Relaxed structures: amorphous SiO2/HfO2 with an oxide layer of 50% Tc and 50% Ti

Each slab has the added oxide between SiO2 below and HfO2 above. Learned potentials melted, quenched and relaxed it. DFT then relaxed only its middle, for up to 12 steps.

A slab (Hf24O118Si24Tc4Ti4), relaxed in r2SCAN:
174
Lattice="10.5 0 0 0 10.5 0 0 0 31" pbc="T T F"
O 3.696 0.195 5.456
O 1.957 2.213 5.494
O 0.95 10.071 5.543
O 6.264 9.827 5.656
O 7.103 7.134 5.83
O 8.821 9.131 5.839
Si 2.177 0.62 5.916
O 6.562 4.452 5.924
O 9.173 5.46 5.92
O 1.336 4.87 6.01
O 0.394 7.495 6.171
Si 5.102 0.3 6.313
O 3.919 3.954 6.269
Si 7.304 8.705 6.284
Si 10.387 9.056 6.327
O 5.554 1.892 6.432
Si 2.313 3.588 6.36
Si 7.601 5.665 6.367
Si 0.138 5.901 6.521
Si 5.445 3.518 6.727
O 2.238 0.575 7.525
O 4.855 10.169 7.797
O 2.057 3.175 7.908
O 6.982 8.707 7.898
O 10.259 9.547 7.87
O 7.612 5.646 7.989
O 0.058 5.784 8.135
O 5.776 3.847 8.316
Si 1.889 1.726 8.592
O 4.657 7.613 8.702
Si 5.565 8.991 8.662
O 2.407 6.04 8.857
O 0.335 1.472 8.988
Si 6.919 4.729 9.12
Si 10.296 10.442 9.198
Si 0.909 5.67 9.453
Si 3.534 6.879 9.684
O 8.865 0.148 9.871
O 2.737 1.49 9.92
O 8.175 3.929 9.879
O 0.425 4.258 10.117
O 5.831 9.635 10.105
O 0.79 9.642 10.164
O 6.404 5.726 10.328
O 0.549 6.916 10.454
O 2.868 8.141 10.471
O 3.775 5.735 10.823
Si 1.311 8.292 10.828
Si 9.503 3.829 10.877
Si 8.737 0.828 11.347
Si 5.899 0.124 11.387
O 9.511 2.27 11.431
O 4.643 1.093 11.54
O 7.167 1.111 11.476
Si 3.136 1.642 11.476
O 3.065 3.238 11.752
Si 3.767 4.645 12.027
Si 6.157 5.806 11.961
O 9.57 4.906 12.089
O 5.337 4.446 12.319
O 9.21 10.104 12.346
O 0.978 8.588 12.404
O 5.345 7.133 12.485
O 2.266 0.852 12.584
O 6.037 9.611 12.618
O 7.417 5.819 12.906
Si 10.001 8.928 13.144
O 3.537 8.848 13.185
O 3.059 5.284 13.346
Si 8.967 5.814 13.312
O 9.346 7.459 13.286
Si 5.096 8.507 13.292
Ti 2.113 9.855 13.698
O 1.18 3.777 14.25
O 0.184 9.691 14.423
O 6.917 0.539 14.634
O 9.226 5.136 14.718
Tc 2.6 4.339 14.916
O 5.501 8.739 14.896
O 4.744 4.975 15.253
O 2.449 10.104 15.362
O 3.245 2.89 15.614
O 6.877 6.693 15.639
Tc 6.271 10.107 15.853
O 10.218 2.79 16.091
O 2.147 5.461 16.093
Tc 6.025 5.432 16.347
Ti 9.242 4.26 16.433
Ti 0.653 10.056 16.361
O 7.247 4.176 16.547
O 5.211 0.682 16.679
O 7.628 9.571 16.735
O 1.607 0.99 17.131
O 0.577 8.491 17.076
O 10.221 5.555 17.192
O 2.924 7.665 17.355
O 9.797 0.308 17.505
O 5.511 8.654 17.552
Hf 3.394 1.985 17.697
Ti 0.109 2.058 17.774
O 5.396 6.033 17.78
O 4.758 3.378 18.021
O 1.791 3.216 18.1
Hf 1.026 6.7 18.063
O 9.184 3.37 18.229
Tc 3.989 8.642 18.289
O 3.442 10.266 18.397
Hf 8.641 9.403 18.998
O 2.099 5.717 19.441
O 10.334 7.394 19.432
O 7.435 0.302 19.462
O 7.424 7.949 19.526
O 3.467 2.034 19.727
O 0.192 2.037 19.759
O 3.927 7.94 19.837
Hf 5.135 3.598 19.999
O 6.987 2.846 20.066
Hf 1.832 3.607 20.132
Hf 8.936 3.457 20.217
O 5.561 5.479 20.335
O 8.411 5.305 20.646
O 9.65 9.868 20.575
O 0.201 4.455 20.887
Hf 7.042 6.771 21.041
O 3.456 4.338 21.081
O 5.271 10.335 21.124
Hf 6.856 1.069 21.206
Hf 10.397 6.457 21.222
O 1.959 10.194 21.153
Hf 3.613 6.331 21.267
Hf 0.291 0.725 21.366
Hf 3.578 0.772 21.382
O 8.841 2.02 21.733
O 1.828 2.256 21.8
O 5.223 2.31 21.756
O 1.783 7.143 21.768
O 5.252 7.421 21.874
O 8.822 7.521 21.868
O 0.045 0.981 23.437
O 3.542 0.981 23.436
O 7.047 0.982 23.436
O 0.047 6.23 23.435
O 3.55 6.232 23.436
O 7.051 6.231 23.432
O 0.05 3.509 23.634
O 3.55 3.509 23.636
O 7.052 3.51 23.633
O 0.05 8.759 23.63
O 3.549 8.76 23.63
O 7.048 8.759 23.627
Hf 1.799 2.397 23.922
Hf 5.302 2.399 23.92
Hf 8.8 2.397 23.922
Hf 1.8 7.648 23.917
Hf 5.298 7.648 23.916
Hf 8.799 7.647 23.915
Hf 0.05 4.983 25.022
Hf 3.551 4.983 25.022
Hf 7.052 4.987 25.02
Hf 0.047 10.234 25.02
Hf 3.548 10.235 25.02
Hf 7.048 10.232 25.019
O 1.796 1.029 25.394
O 5.296 1.03 25.392
O 8.797 1.03 25.397
O 1.799 3.837 25.45
O 5.303 3.839 25.447
O 8.8 3.84 25.447
O 1.8 6.278 25.39
O 5.302 6.28 25.389
O 8.799 6.282 25.393
O 1.798 9.088 25.442
O 5.299 9.088 25.443
O 8.796 9.089 25.439

A slab (Hf24O118Si24Tc4Ti4), relaxed in r2SCAN:
174
Lattice="10.5 0 0 0 10.5 0 0 0 31" pbc="T T F"
O 8.274 3.358 5.335
O 6.327 1.685 5.417
O 5.627 4.313 5.651
O 10.084 5.055 5.745
O 4.597 10.316 5.777
O 1.891 0.118 5.876
Si 6.782 3.162 5.907
O 0.167 2.249 6.05
Si 9.652 3.538 6.191
O 1.067 7.062 6.198
O 9.02 7.674 6.217
O 9.786 10.264 6.176
Si 5.993 0.391 6.345
O 7.184 9.766 6.279
O 3.271 8.268 6.417
O 3.303 5.57 6.492
Si 3.222 9.884 6.497
Si 0.534 0.724 6.579
Si 10.114 6.482 6.555
Si 8.67 9.215 6.707
Si 4.653 4.762 6.917
Si 2.508 6.942 6.909
O 6.888 3.154 7.535
O 4.352 3.371 7.753
O 9.363 3.619 7.775
O 5.704 0.952 7.868
O 5.41 5.811 7.882
O 3.261 10.345 8.049
O 9.987 6.098 8.147
O 0.81 0.624 8.209
Si 5.638 2.513 8.342
O 8.748 9.251 8.329
O 2.224 7.022 8.502
Si 9.175 4.836 8.813
O 6.569 7.898 8.827
Si 2.168 0.381 9.099
O 7.698 5.417 9.077
Si 6.348 6.304 9.082
Si 7.926 8.605 9.526
O 1.977 1.86 9.846
O 5.553 2.565 9.94
Si 2.128 6.987 10.095
O 9.78 4.403 10.211
O 8.948 7.618 10.316
O 2.615 10.029 10.406
O 1.717 5.483 10.561
O 5.765 5.894 10.55
O 0.948 7.937 10.644
O 3.535 7.461 10.718
O 7.522 9.679 10.665
Si 4.716 2.601 11.339
Si 0.386 4.882 11.268
Si 1.907 2.425 11.376
O 3.263 3.29 11.378
Si 10.093 7.653 11.478
O 4.48 1.023 11.795
Si 3.118 0.04 11.882
O 0.782 3.456 11.94
O 5.554 8.845 12.009
Si 5.701 5.352 12.088
O 10.229 6.128 12.135
Si 4.233 7.919 12.103
Si 7.124 9.12 12.143
O 5.456 3.737 12.223
O 1.983 1.118 12.371
O 7.776 7.702 12.548
O 10.101 8.815 12.632
O 3.267 9.136 12.727
O 4.666 6.474 12.774
O 7.09 5.325 12.912
O 7.801 10.081 13.289
Si 9.216 9.412 13.868
Ti 7.908 6.493 13.987
O 9.99 0.002 14.774
O 8.819 8.2 14.923
O 8.984 5.287 14.975
O 6.62 6.869 15.207
O 3.87 5.476 15.253
O 6.285 3.966 15.423
O 5.5 1.325 15.596
O 1.418 6.639 15.707
O 8.95 2.416 15.887
Ti 8.159 4.046 15.939
O 2.074 0.288 16.307
Ti 9.399 0.766 16.336
Tc 4.884 4.63 16.28
Hf 7.354 8.29 16.38
O 1.192 4.025 16.461
O 7.795 10.355 16.601
O 5.588 9.311 16.68
O 4.004 3.316 16.826
Tc 5.806 0.546 17.026
Tc 1.359 5.599 17.01
O 0.403 8.793 17.221
O 3.071 8.496 17.366
Tc 1.841 9.639 17.507
O 7.979 4.594 17.583
O 5.339 5.622 17.663
O 10.34 0.818 17.906
O 4.343 0.703 17.991
O 10.486 5.998 18.036
O 7.577 7.382 18.018
O 6.779 1.652 18.05
O 2.753 5.739 18.087
Hf 7.086 5.738 18.978
O 2.017 10.308 19.253
O 4.861 8.32 19.523
O 9.09 2.752 19.649
O 4.809 2.878 19.597
O 9.355 8.43 19.602
Hf 10.479 1.315 19.838
O 1.811 2.357 19.809
Hf 3.706 6.744 19.815
O 1.79 7.603 19.853
Hf 3.644 1.309 19.973
Ti 7.123 1.824 20.006
O 7.016 3.907 20.035
Hf 10.363 6.801 19.968
O 8.402 0.494 20.329
O 5.735 0.533 20.407
O 5.521 5.861 20.353
O 8.549 5.862 20.393
O 0.308 4.998 20.923
O 3.269 5.032 20.942
Hf 5.17 4.01 21.153
Hf 8.887 3.973 21.188
Hf 5.26 9.198 21.216
Hf 1.79 3.72 21.32
Hf 1.847 9.111 21.251
Hf 8.897 9.272 21.26
O 0.26 10.376 21.256
O 3.451 10.356 21.388
O 3.606 7.794 21.715
O 7.08 8.383 21.662
O 7.125 2.523 21.807
O 0.016 2.585 21.764
O 3.589 2.568 21.776
O 0.047 7.838 21.793
O 1.821 3.796 23.399
O 5.322 3.8 23.401
O 8.813 3.801 23.401
O 1.821 9.045 23.394
O 5.322 9.049 23.396
O 8.812 9.049 23.396
O 1.824 1.27 23.59
O 5.326 1.272 23.596
O 8.823 1.274 23.593
O 1.823 6.519 23.592
O 5.324 6.522 23.596
O 8.822 6.522 23.594
Hf 0.074 2.385 23.882
Hf 3.574 2.385 23.881
Hf 7.073 2.39 23.884
Hf 0.074 7.634 23.878
Hf 3.575 7.634 23.879
Hf 7.073 7.639 23.882
Hf 1.824 5.049 24.982
Hf 5.324 5.05 24.985
Hf 8.822 5.051 24.985
Hf 1.824 10.298 24.977
Hf 5.324 10.299 24.981
Hf 8.822 10.3 24.98
O 0.071 9.004 25.347
O 3.573 9.004 25.35
O 0.075 0.945 25.407
O 3.573 0.945 25.407
O 7.075 0.947 25.408
O 0.072 3.755 25.353
O 3.573 3.754 25.355
O 7.071 3.756 25.363
O 0.074 6.197 25.407
O 3.573 6.197 25.409
O 7.075 6.198 25.41
O 7.072 9.006 25.357

A slab (Hf24O118Si24Tc4Ti4), relaxed in r2SCAN:
174
Lattice="10.5 0 0 0 10.5 0 0 0 31" pbc="T T F"
O 10.432 10.447 5.161
O 2.629 0.649 5.262
O 0.204 5.222 5.259
O 7.85 9.579 5.284
O 0.784 2.546 5.44
O 2.8 4.302 5.379
O 5.471 4.987 5.491
O 8.093 5.905 5.45
O 6.049 7.687 5.644
O 9.876 7.841 5.613
Si 1.084 0.961 5.743
O 5.212 10.276 5.658
Si 1.238 4.073 5.84
Si 9.383 9.387 5.854
O 4.524 2.376 5.974
Si 6.55 6.152 5.957
Si 9.622 6.257 5.96
Si 6.425 9.243 6.042
Si 4.026 0.804 6.13
Si 4.257 4.004 6.074
O 1.032 0.646 7.33
O 1.184 4.244 7.452
O 9.28 9.691 7.459
O 4.113 4.438 7.631
O 6.723 6.075 7.552
O 9.85 6.064 7.578
O 6.734 9.429 7.644
O 3.598 0.367 7.664
Si 8.024 10.09 8.408
Si 2.177 0.593 8.453
O 7.815 1.216 8.498
Si 0.467 5.274 8.472
O 5.628 2.714 8.778
Si 6.256 6.339 9.049
Si 4.603 3.945 9.074
O 1.303 6.428 9.25
O 5.145 7.509 9.282
O 2.028 9.738 9.298
O 1.895 1.811 9.437
Si 6.897 2.083 9.55
O 0.437 4.102 9.66
O 5.552 5.054 9.742
O 7.563 6.648 9.942
O 3.268 3.808 9.968
O 8.299 9.607 9.962
Si 1.756 3.226 10.172
O 7.779 3.248 10.279
O 6.2 1.177 10.706
Si 1.71 6.633 10.824
Si 4.537 7.556 10.803
Si 2.333 9.412 10.831
O 3.325 6.484 10.989
O 3.893 9.022 11.062
O 1.394 8.161 11.244
Si 7.318 6.755 11.553
Si 8.559 9.477 11.591
O 1.927 0.173 11.749
O 1.501 3.15 11.771
Si 7.96 3.722 11.842
O 0.85 5.696 11.793
O 5.779 7.26 11.81
O 8.342 7.917 12.044
O 10.013 10.031 12.071
O 9.513 3.704 12.22
O 7.48 5.255 12.153
Si 6.498 1.126 12.303
Si 0.508 4.249 12.472
O 7.528 10.39 12.456
O 7.14 2.586 12.703
O 5.17 0.792 13.157
Tc 0.913 10.423 13.327
O 0.215 1.26 14.041
O 0.709 4.45 14.037
O 2.676 0.141 14.093
O 0.604 9.077 14.25
Si 4.153 0.725 14.415
O 4.149 2.101 15.188
O 4.799 10.077 15.495
O 3.063 4.759 15.627
Ti 1.364 5.15 15.593
O 3.044 7.916 15.761
O 8.411 9.78 15.785
O 7.608 6.074 15.926
O 0.634 6.688 16.243
Hf 3.074 2.954 16.624
O 5.693 4.252 16.601
Tc 4.23 8.745 16.584
O 6.854 1.315 16.691
O 1.044 3.755 16.798
O 2.075 1.233 16.877
O 5.516 7.717 16.878
O 8.4 3.606 17.012
Tc 7.186 4.887 17.02
Tc 8.14 0.318 17.063
O 9.608 1.297 17.404
O 0.749 8.975 17.691
Ti 0.783 7.125 18.005
O 3.636 9.292 18.117
Hf 0.947 0.347 18.186
Hf 10.13 3.546 18.231
O 2.358 6.184 18.213
O 3.836 3.001 18.423
O 10.046 5.581 18.382
O 7.745 9.898 18.503
O 7.16 5.485 18.663
O 0.879 2.378 19.277
O 9.883 7.647 19.741
O 10.033 0.111 19.777
O 2.228 0.384 19.826
O 1.826 7.829 19.968
Hf 2.979 2.418 20.085
O 9.349 3.923 20.085
Hf 8.799 5.935 20.099
Hf 3.072 6.016 20.079
Hf 8.708 9.211 20.347
O 2.112 4.229 20.423
O 7.423 7.562 20.434
Ti 3.316 9.281 20.355
O 4.342 7.707 20.48
O 4.756 10.317 20.591
O 4.905 5.254 20.657
O 7.033 2.404 21.021
Hf 0.625 0.497 21.493
O 4.506 2.431 21.462
Hf 0.337 3.669 21.517
Hf 5.877 6.916 21.547
Ti 0.733 7.516 21.477
O 10.23 5.89 21.576
Hf 6.022 0.909 21.672
Hf 5.964 3.897 21.818
O 7.528 5.434 21.79
O 10.14 9.11 21.845
O 7.517 9.97 21.805
O 1.924 2.153 21.91
O 2.22 6.309 21.883
O 2.29 9.406 21.906
O 9.933 1.978 21.954
O 5.631 5.619 23.216
O 6.044 8.088 23.195
O 0.97 4.166 23.459
O 0.965 0.444 23.603
O 0.937 7.603 23.568
O 3.47 7.656 23.617
O 6.282 0.69 23.674
O 6.215 3.234 23.651
O 3.548 4.194 23.676
O 3.488 0.538 23.762
Hf 2.647 2.402 23.904
Hf 2.441 5.856 23.923
Hf 7.474 9.351 23.91
O 8.743 3.895 23.966
Hf 2.359 9.352 23.987
Hf 7.684 5.721 24.093
O 8.719 7.746 24.137
O 8.793 0.262 24.562
Hf 4.958 7.629 25.031
Hf 7.595 2.2 25.052
Hf 10.322 4.08 25.15
Hf 5.077 4.33 25.185
Hf 10.38 7.422 25.188
Hf 5.01 0.443 25.284
Hf 0.054 0.743 25.283
O 1.318 2.406 25.43
O 4.234 2.407 25.355
O 1.127 5.832 25.492
O 3.814 5.947 25.521
O 6.306 6.159 25.468
O 6.253 9.166 25.48
O 9.187 5.772 25.611
O 0.726 9.317 25.636
O 3.703 9.289 25.593
O 9.405 2.352 25.992
O 6.766 3.685 25.972
O 6.535 1.133 26.292

A slab (Hf24O118Si24Tc4Ti4), relaxed in r2SCAN:
174
Lattice="10.5 0 0 0 10.5 0 0 0 31" pbc="T T F"
O 8.019 7.15 5.362
O 6.321 9.27 5.467
O 5.318 6.712 5.613
O 8.17 0.663 5.817
O 4.869 4.063 5.754
Si 6.573 7.713 5.94
O 5.598 1.404 5.989
O 0.346 6.641 6.009
O 3.066 2.214 6.167
Si 6.651 0.181 6.254
O 2.818 5.676 6.26
O 0.367 1.914 6.405
Si 4.449 5.534 6.354
Si 9.285 6.987 6.4
Si 4.62 2.615 6.487
O 8.524 3.012 6.586
Si 9.27 1.555 6.682
O 1.88 10.378 6.732
Si 1.857 1.486 6.964
Si 1.638 6.504 7.011
O 9.398 8.479 7.053
O 8.886 5.684 7.283
O 2.342 7.92 7.331
O 6.735 7.722 7.56
Si 8.494 4.187 7.699
O 4.791 5.529 7.95
O 6.513 10.289 7.852
O 9.37 0.597 8.005
Si 1.972 9.331 7.966
O 4.869 2.918 8.088
Si 9.541 9.507 8.309
O 7.057 4.287 8.399
O 1.124 5.967 8.477
O 2.27 1.735 8.552
O 9.59 3.572 8.727
Si 5.484 4.293 8.744
Si 6.81 8.898 8.669
O 0.569 9.319 8.802
O 3.149 9.835 8.958
O 8.32 9.057 9.299
Si 3.069 0.82 9.662
O 5.718 8.466 9.735
Si 1.017 5.906 10.075
O 4.557 0.941 10.328
O 5.329 4.514 10.318
Si 9.615 3.63 10.367
O 2.307 5.059 10.607
O 10.171 5.155 10.621
O 1.136 7.403 10.72
O 2.149 1.114 10.957
O 8.195 3.211 11.009
O 0.104 2.569 11.067
Si 5.263 8.152 11.24
O 3.674 7.863 11.316
O 5.956 6.762 11.734
Si 5.116 0.588 11.832
Si 5.55 5.18 11.79
Si 2.187 7.689 11.933
Si 1.355 2.127 11.957
O 5.653 9.543 12.001
O 6.248 1.694 12.132
Si 2.609 4.921 12.211
Si 7.338 2.899 12.37
O 2.013 3.468 12.607
O 6.624 4.331 12.62
O 4.164 4.942 12.564
O 1.917 9.076 12.72
O 3.86 0.597 12.887
O 2.045 6.331 12.851
O 1.223 1.091 13.22
Si 2.416 10.498 13.318
O 8.213 2.529 13.66
O 3.946 7.627 14.837
O 2.686 10.139 14.925
O 8.027 6.628 14.993
O 7.296 0.298 15.169
Ti 7.948 2.039 15.424
O 2.804 2.162 15.484
O 2.784 5.279 15.538
Tc 3.575 8.89 15.867
O 6.626 3.123 16.017
O 9.524 2.478 16.261
O 10.091 7.758 16.433
Tc 8.727 6.772 16.505
O 5.039 9.445 16.628
O 9.622 5.192 16.669
Ti 6.978 10.023 16.751
O 2.482 8.397 17.02
O 7.762 8.493 16.97
Tc 2.72 2.108 17.143
Tc 2.777 5.212 17.201
O 1.583 3.663 17.401
O 4.002 3.663 17.449
O 7.762 0.876 17.633
O 1.377 1.089 17.584
O 4.112 1.139 17.618
Ti 9.739 3.596 17.686
O 4.241 6.127 17.683
O 1.438 6.198 17.68
Hf 6.186 3.946 17.774
O 7.588 6.141 17.857
O 8.069 3.655 18.295
O 5.944 2.516 19.21
O 9.861 2.229 19.292
O 10.252 4.724 19.324
O 2.686 2.297 19.47
O 6.161 10.404 19.518
Hf 8.052 1.03 19.628
O 2.746 5.026 19.551
O 6.049 5.077 19.553
O 9.511 7.25 19.589
O 2.68 7.517 19.595
O 6.156 7.556 19.567
O 9.715 10.245 19.559
O 2.725 10.299 19.588
Hf 0.985 1.013 19.824
Hf 4.42 1.084 19.81
Hf 0.946 6.343 19.839
Hf 4.394 6.434 19.92
Ti 7.742 6.514 19.868
O 7.932 2.575 21.025
Hf 2.694 3.675 21.039
Hf 6.185 3.69 21.035
Hf 9.75 3.672 20.952
Hf 9.621 8.871 21.035
Hf 6.16 9.026 21.038
Hf 2.658 8.941 21.062
O 0.935 2.53 21.26
O 4.472 2.556 21.272
O 7.99 5.149 21.282
O 0.87 7.833 21.26
O 7.851 7.815 21.295
O 4.433 7.866 21.363
O 7.93 10.35 21.429
O 0.957 5.106 21.502
O 4.432 5.106 21.511
O 0.944 10.335 21.493
O 4.455 10.375 21.491
O 2.691 3.97 23.148
O 2.687 9.221 23.143
O 6.197 9.222 23.144
O 9.691 9.223 23.143
O 6.187 3.971 23.151
O 9.696 3.973 23.151
O 2.695 1.249 23.331
O 6.19 1.25 23.337
O 9.692 1.249 23.337
O 2.692 6.495 23.341
O 6.191 6.497 23.339
O 9.69 6.498 23.339
Hf 0.943 0.13 23.624
Hf 4.441 0.131 23.622
Hf 7.941 0.132 23.625
Hf 0.941 5.379 23.633
Hf 4.441 5.378 23.634
Hf 7.94 5.381 23.631
Hf 2.694 2.714 24.73
Hf 6.19 2.714 24.732
Hf 9.694 2.714 24.73
Hf 2.691 7.965 24.728
Hf 6.192 7.966 24.728
Hf 9.691 7.969 24.728
O 0.946 4.007 25.108
O 4.437 4.005 25.107
O 7.942 4.008 25.102
O 0.94 9.259 25.099
O 4.439 9.255 25.09
O 7.943 9.261 25.1
O 0.945 1.565 25.15
O 4.441 1.561 25.157
O 7.941 1.567 25.153
O 0.94 6.817 25.156
O 4.444 6.815 25.159
O 7.94 6.818 25.157

A slab (Hf24O118Si24Tc4Ti4), relaxed in r2SCAN:
174
Lattice="10.5 0 0 0 10.5 0 0 0 31" pbc="T T F"
O 5.676 0.878 5.289
O 5.989 3.707 5.421
O 4.788 8.552 5.505
O 7.83 5.786 5.697
O 5.156 6.067 6.052
O -0.001 6.681 6.144
Si 5.198 10.013 6.108
Si 5.959 2.256 6.172
Si 6.423 5.077 6.198
O 2.629 6.923 6.184
Si 4.192 7.309 6.411
O 8.448 8.192 6.545
O 2.158 2.069 6.566
O 1.403 4.589 6.561
Si 8.938 6.659 6.552
O 8.978 0.225 6.78
O 7.445 2.252 6.795
O 3.774 10.405 6.778
Si 1.363 6.176 6.884
O 10.113 2.678 7.087
O 6.44 9.789 7.13
Si 1.163 3.161 7.247
O 4.737 2.256 7.272
Si 8.029 9.513 7.338
Si 3.377 1.341 7.361
Si 8.837 1.728 7.392
O 6.666 4.734 7.792
O 4.245 7.67 8.009
O 8.926 6.031 8.062
O 1.363 6.406 8.512
O 6.693 7.176 8.633
Si 7.486 5.762 8.746
O 1.645 3.34 8.803
O 2.813 1.052 8.859
O 8.263 9.516 8.948
O 8.643 1.626 9
Si 5.213 7.354 9.249
Si 2.234 2.222 9.843
Si 8.333 0.34 9.895
Si 0.824 6.848 10.039
O 7.483 4.936 10.108
O 5.269 8.685 10.206
O 5.094 6.096 10.308
O 1.623 8.259 10.287
O 6.82 0.416 10.447
O 3.416 3.043 10.58
O 9.721 7.043 10.668
O 1.234 1.519 10.904
O 9.431 0.257 11.049
O 1.442 5.729 11.044
Si 6.301 9.537 11.128
Si 6.308 5.325 11.165
O 7.643 8.665 11.437
Si 2.158 8.844 11.726
Si 8.496 7.322 11.768
O 3.256 10.048 11.756
Si 0.272 0.598 11.869
O 5.593 4.06 11.861
Si 4.088 3.43 11.989
O 7.245 6.286 12.087
O 0.876 9.642 12.318
Si 2.194 5.928 12.468
O 2.729 7.495 12.482
O 5.656 10.122 12.485
O 4.192 1.969 12.745
O 3.223 4.667 12.658
Si 4.242 0.322 12.802
O 9.392 3.897 12.945
O 10.459 1.35 13.242
O 9.113 7.575 13.291
O 1.162 5.934 13.716
Ti 9.815 2.832 14.096
O 3.88 10.422 14.337
O 6.611 8.522 14.448
Tc 8.262 8.477 14.675
O 8.825 10.055 14.67
O 0.992 3.553 14.929
Si 0.651 5.167 15.012
O 5.908 5.837 15.089
O 6.062 0.937 15.189
O 9.616 5.27 15.447
O 8.539 2.779 15.633
O 3.691 4.548 15.833
O 3.558 2.03 15.902
Tc 4.492 0.6 16.013
O 8.53 7.813 16.218
Tc 5.253 5.052 16.408
O 1.49 5.596 16.372
Ti 7.25 1.867 16.569
O 5.917 3.432 16.607
Hf 2.106 3.271 16.827
O 3.555 9.792 16.759
O 0.464 8.444 17.051
O 7.88 0.344 17.235
Hf 8.953 4.412 17.161
O 7.331 5.536 17.361
O 5.404 0.856 17.544
O 1.584 1.328 17.519
Ti 1.004 6.864 17.65
O 0.248 3.462 17.71
O 4.787 6.15 17.694
O 6.293 8.363 17.838
Hf 1.674 9.809 17.951
O 7.926 2.844 18.094
O 9.73 6.246 18.247
O 2.529 7.705 18.169
O 3.056 3.638 18.447
Hf 7.836 7.147 18.488
Ti 6.897 10.004 18.6
Hf 4.391 7.928 18.974
Hf 0.309 1.962 19.159
O 0.167 10.462 19.192
O 8.328 9.115 19.351
O 1.369 5.753 19.457
O 2.81 9.705 19.564
O 9.29 4.209 19.689
O 5.424 9.494 19.74
O 5.663 3.783 19.85
O 6.841 1.058 20.002
Hf 7.554 2.95 20.131
O 7.121 6.387 20.08
Hf 3.748 3.164 20.268
O 1.802 2.028 20.431
Tc 10.439 5.436 20.387
O 4.495 6.775 20.454
O 9.297 1.683 20.551
O 9.813 6.88 20.962
Hf 9.279 10.218 21.007
O 4.204 1.431 21.09
Hf 2.42 0.149 21.315
Hf 5.772 5.422 21.283
Hf 5.687 0.042 21.412
O 0.516 4.503 21.687
O 0.576 9.75 21.737
O 7.36 4.076 21.769
O 4.019 4.354 21.769
O 7.524 9.668 21.838
O 3.984 9.523 21.894
O 2.267 0.286 23.467
O 5.766 0.29 23.468
O 9.259 0.291 23.468
O 2.268 5.536 23.466
O 5.765 5.539 23.466
O 9.259 5.54 23.467
O 2.271 3.01 23.658
O 5.771 3.013 23.664
O 9.271 3.015 23.664
O 2.272 8.261 23.659
O 5.772 8.264 23.664
O 9.27 8.265 23.664
Hf 0.521 4.127 23.95
Hf 4.021 4.128 23.951
Hf 7.52 4.13 23.953
Hf 0.522 9.377 23.951
Hf 4.022 9.377 23.952
Hf 7.52 9.38 23.955
Hf 2.272 6.79 25.049
Hf 2.271 1.541 25.05
Hf 5.771 1.542 25.053
Hf 9.27 1.544 25.053
Hf 5.771 6.791 25.052
Hf 9.27 6.793 25.052
O 0.518 0.248 25.42
O 4.022 0.248 25.423
O 7.516 0.251 25.428
O 0.518 5.498 25.419
O 4.021 5.497 25.422
O 7.516 5.5 25.425
O 0.524 2.689 25.477
O 4.019 2.689 25.478
O 7.522 2.692 25.479
O 0.523 7.939 25.476
O 4.021 7.939 25.478
O 7.522 7.942 25.48
